Relaxed surfaces of InBiO4 (P-421m)

Miller indices refer to the conventional cell with roughly a = 4.9 Å, c = 6.7 Å. A slab's termination, or an adsorbate's site, needn't be the most stable one. Unless it was free, the lattice is the bulk crystal's, which may come from another functional.

A (110) slab (6 Bi, 6 In and 24 O atoms), relaxed in r2SCAN with the first 12 atoms held:
36
Lattice="6.6535 0 0 0 6.9523 0 0 0 23.5476" pbc="T T F"
O 0.884 5.214 10.706
O 4.112 5.214 10.711
O 0.884 1.738 11.501
O 4.112 1.738 11.496
Bi 2.466 1.738 12.841
In 5.841 1.738 12.841
O 2.542 3.869 12.841
O 5.77 3.873 12.841
In 0.812 5.214 12.841
Bi 4.187 5.214 12.841
O 2.542 6.56 12.841
O 5.77 6.555 12.841
O 3.01 1.738 6.427
O 4.123 1.738 6.924
O 0.859 5.214 7.984
O 4.066 5.214 8.05
O 2.489 0.44 9.248
O 2.489 3.036 9.248
Bi 2.439 5.214 9.249
In 5.819 5.214 9.244
O 5.792 0.423 9.259
O 5.792 3.053 9.259
In 0.802 1.738 9.42
Bi 4.168 1.738 9.373
O 0.85 1.738 14.191
O 4.072 1.738 14.263
O 1.056 5.214 15.006
O 4.122 5.214 14.998
In 5.937 5.214 16.021
In 0.682 1.738 16.281
Bi 4.04 1.738 16.419
Bi 2.56 5.214 16.439
O 5.883 0.21 16.698
O 2.299 0.433 16.654
O 2.299 3.044 16.654
O 5.883 3.266 16.698

A (100) slab (6 Bi, 6 In and 24 O atoms), relaxed in r2SCAN with the first 12 atoms held:
36
Lattice="4.916 0 0 0 6.6535 0 0 0 28.26" pbc="T T F"
O 0.948 0.884 12.146
O 0.952 4.112 12.149
O 3.41 2.542 12.704
O 3.406 5.77 12.708
In 2.458 0.812 13.656
Bi 2.458 4.187 13.656
O 1.507 2.542 14.607
O 1.51 5.77 14.604
O 3.968 0.884 15.166
O 3.965 4.112 15.162
Bi 0 2.466 16.114
In 0 5.841 16.114
O 0.583 3.634 7.091
O 0.04 2.496 7.194
O 3.179 5.812 7.641
O 3.392 2.526 7.661
Bi 2.374 4.237 8.688
In 2.555 0.781 8.794
O 1.515 2.462 9.649
O 1.456 5.825 9.711
O 3.969 4.098 10.16
O 3.992 0.873 10.269
Bi 0.007 2.468 11.191
In 4.905 5.828 11.215
O 1.078 0.874 16.974
O 0.924 4.125 17.051
O 3.557 2.467 17.704
O 3.817 5.991 18.047
In 2.432 0.909 18.574
Bi 2.433 4.143 18.598
O 1.351 2.457 19.603
O 1.699 6.018 19.842
In 4.618 5.948 20.039
O 3.816 1.088 20.608
O 4 4.123 20.734
Bi 0.228 2.504 21.311

A (210) slab (10 Bi, 10 In and 40 O atoms), relaxed in r2SCAN with the first 20 atoms held:
60
Lattice="6.6535 0 0 0 10.9926 0 0 0 24.7788" pbc="T T F"
In 0.812 0 10.528
Bi 4.187 0 10.528
O 0.884 7.271 10.701
O 4.112 7.269 10.705
O 2.542 1.277 10.953
O 5.77 1.272 10.952
Bi 2.466 3.298 11.627
In 5.841 3.298 11.627
O 2.542 5.319 12.301
O 5.77 5.324 12.302
O 4.112 10.319 12.549
O 0.884 10.317 12.554
In 0.812 6.596 12.726
Bi 4.187 6.596 12.726
O 0.884 2.874 12.899
O 4.112 2.872 12.904
O 2.542 7.872 13.152
O 5.77 7.868 13.15
Bi 2.466 9.893 13.826
In 5.841 9.893 13.826
Bi 2.171 1.188 7.317
O 2.379 3.202 7.371
O 5.873 3.588 7.356
Bi 4.371 5.55 7.397
O 4.162 7.74 8.054
O 0.984 8.309 8.169
In 0.952 4.438 8.328
O 3.969 0.801 8.524
O 0.587 1.071 8.648
O 6.015 5.826 8.621
O 2.615 5.654 8.651
In 5.394 2.269 8.773
Bi 2.478 7.691 9.378
In 5.916 7.786 9.382
O 2.569 9.784 9.995
O 5.764 9.774 10.062
O 4.198 3.484 10.252
O 0.854 3.632 10.294
O 5.872 0.903 14.574
O 2.482 0.87 14.65
O 0.856 5.887 14.711
O 4.102 5.832 14.793
Bi 4.217 2.212 14.891
In 0.836 2.253 14.894
O 0.884 9.422 15.093
O 4.126 9.52 15.124
O 2.514 3.394 15.591
O 5.839 3.418 15.56
Bi 2.391 5.519 16.067
In 5.875 5.512 16.089
O 2.577 7.488 16.8
O 5.757 7.498 16.87
In 0.838 8.867 17.118
Bi 4.202 8.907 17.127
O 0.889 5.129 17.348
O 4.139 5.109 17.491
O 5.808 10.018 17.719
O 2.565 9.873 17.858
O 4.151 3.74 18.156
O 3.23 3.59 18.949

A (102) slab (8 Bi, 8 In and 32 O atoms), relaxed in r2SCAN with the first 20 atoms held:
48
Lattice="4.916 0 0 0 11.8718 0 0 0 25.5644" pbc="T T F"
In 2.458 0.113 10.858
Bi 0 3.075 10.851
Bi 2.458 6.076 10.898
In 0 9.038 10.891
O 3.965 4.786 11.68
O 3.406 7.748 11.678
O 3.41 1.87 11.758
O 3.968 10.774 11.764
O 0.952 3.21 12.747
O 1.51 6.177 12.74
O 1.507 0.294 12.824
O 0.948 9.204 12.827
In 0 4.967 13.646
In 2.458 7.913 13.614
Bi 0 10.876 13.606
Bi 2.458 2.004 13.654
O 3.965 0.714 14.435
O 3.406 3.676 14.433
O 3.968 6.703 14.519
O 3.41 9.671 14.513
O 1.54 2.042 7.222
O 1.142 5.238 7.222
Bi 0.028 6.774 8.03
In 0.01 1.248 8.206
In 2.205 3.801 8.157
Bi 2.522 10.044 8.208
O 3.462 11.824 8.799
O 4.051 8.942 8.927
O 3.956 2.956 8.97
O 3.404 5.743 9.023
O 1.033 7.284 9.88
O 1.522 10.313 9.983
O 0.947 1.397 10.118
O 1.466 4.324 10.105
O 0.964 5.143 15.494
O 1.594 1.975 15.6
O 1.523 8.174 15.609
O 0.911 10.991 15.587
In 2.288 3.824 16.349
In 4.843 0.883 16.35
Bi 0.028 6.892 16.395
Bi 2.621 9.892 16.413
O 4.217 2.814 17.218
O 3.973 8.606 17.29
O 3.341 11.642 17.252
O 2.929 5.609 17.541
O 0.331 3.579 17.688
O 1.921 6.311 18.007
